Relaxed structures: In0.1875Al0.1875Ga0.625As/MgS on In0.1875Al0.1875Ga0.625As(110)

Each layer is strained to the substrate's lattice, and an alloy is one quasirandom cell.

Bulk MgS, strained in its (110) plane (MgS), relaxed in r2SCAN+rVV10:
{"group": "Imm2", "cell": {"a": 3.942, "b": 4.055, "c": 5.735}, "sites": [["Mg", "2a", 0, 0, 0.2523], ["S", "2b", 0, 0.5, 0.4977]]}

A superlattice of the two layers (6 Al, 32 As, 20 Ga, 6 In, 32 Mg and 32 S atoms), relaxed in r2SCAN:
128
Lattice="8.1105 0 0 0 11.47 0 0 0 31.993" pbc="T T T"
As 2.127 4.409 0.863
As 5.982 4.325 1.033
As 2.129 10.037 1.03
As 5.986 9.991 1.004
Ga 4.079 0.004 1.114
In 8.094 0.008 1.097
Ga 4.068 5.816 1.103
In 8.096 5.82 1.097
As 4.148 1.5 3.063
As 8.014 1.61 3.134
Al 6.046 3.046 3.107
In 2.061 3.054 3.068
As 4.053 7.318 3.076
As 0.001 7.427 3.149
Al 2.06 8.777 3.113
Al 6.051 8.769 3.108
Ga 4.066 0.142 5.099
Ga 8.095 0.156 5.103
As 6.068 4.487 5.111
Ga 4.068 5.922 5.104
Ga 8.092 5.932 5.11
As 2.036 10.223 5.11
As 6.07 10.201 5.116
As 2.034 4.566 5.183
As 0.002 1.684 7.028
As 8.101 7.437 7.037
As 4.056 1.577 7.098
Ga 2.061 3.04 7.093
Ga 6.051 3.037 7.102
As 4.069 7.337 7.104
Ga 2.06 8.775 7.102
Ga 6.054 8.774 7.101
Ga 4.07 0.128 9.117
In 8.1 0.145 9.133
As 2.118 4.457 9.077
Ga 4.068 5.914 9.127
In 8.088 5.919 9.148
As 5.985 4.379 9.165
As 2.118 10.115 9.162
As 5.994 10.092 9.156
As 4.15 1.476 11.176
In 2.067 3.027 11.248
Al 6.043 3.023 11.22
As 4.053 7.302 11.185
Al 2.06 8.76 11.217
Al 6.047 8.755 11.223
As 8.013 1.599 11.282
As 8.109 7.421 11.282
Ga 4.068 0.149 13.227
Ga 8.093 0.158 13.245
As 6.074 4.499 13.21
Ga 4.07 5.947 13.24
As 2.03 10.22 13.213
As 6.076 10.193 13.237
As 2.026 4.584 13.339
Ga 8.088 5.958 13.252
Ga 6.085 2.939 15.113
Ga 2.022 8.675 15.129
As 4.052 1.571 15.208
As 8.11 1.56 15.242
Ga 2.022 2.946 15.152
As 4.06 7.316 15.249
Ga 6.084 8.678 15.157
As 8.102 7.307 15.274
S 2.027 4.184 17.204
S 6.08 4.189 17.162
Mg 0.001 5.605 17.221
Mg 4.051 5.611 17.205
S 2.027 9.937 17.169
S 6.079 9.948 17.185
Mg 0 11.358 17.216
Mg 4.051 11.365 17.194
Mg 6.081 2.691 19.135
Mg 2.028 8.426 19.134
Mg 6.08 8.427 19.138
S 4.055 1.298 19.2
S 8.108 1.302 19.209
Mg 2.028 2.683 19.16
S 4.055 7.035 19.198
S 8.109 7.039 19.205
S 2.028 4.162 21.118
S 6.081 4.159 21.108
S 2.028 9.893 21.108
S 6.081 9.892 21.111
Mg 4.055 5.564 21.152
Mg 8.109 5.561 21.15
Mg 4.056 11.294 21.151
Mg 8.109 11.292 21.151
S 0 1.295 23.106
S 4.056 1.291 23.115
Mg 2.03 2.696 23.083
Mg 6.082 2.698 23.084
S 0 7.033 23.106
S 4.056 7.029 23.116
Mg 2.029 8.433 23.084
Mg 6.082 8.432 23.083
S 2.031 4.166 25.042
S 6.082 9.896 25.049
S 6.082 4.162 25.055
Mg 0.001 5.564 25.066
Mg 4.057 5.57 25.088
S 2.03 9.896 25.055
Mg 0 11.296 25.066
Mg 4.057 11.301 25.088
S 0.002 1.295 27.026
Mg 2.029 2.693 26.996
Mg 6.085 2.697 27.023
S 0.002 7.028 27.029
Mg 2.029 8.432 27.023
Mg 6.086 8.431 27.014
S 4.057 1.295 27.064
S 4.058 7.03 27.067
S 2.036 4.165 28.94
S 6.081 4.164 28.984
Mg 0.004 5.555 28.995
Mg 4.057 5.553 29.034
S 2.036 9.912 28.975
S 6.083 9.921 28.955
Mg 0.005 11.302 28.996
Mg 4.058 11.298 29.037
S 0.001 1.381 30.908
Mg 2.065 2.721 30.913
S 0 7.138 30.875
Mg 6.061 8.473 30.919
Mg 6.055 2.739 30.976
S 4.072 7.03 31.016
Mg 2.064 8.475 30.957
S 4.064 1.265 31.052
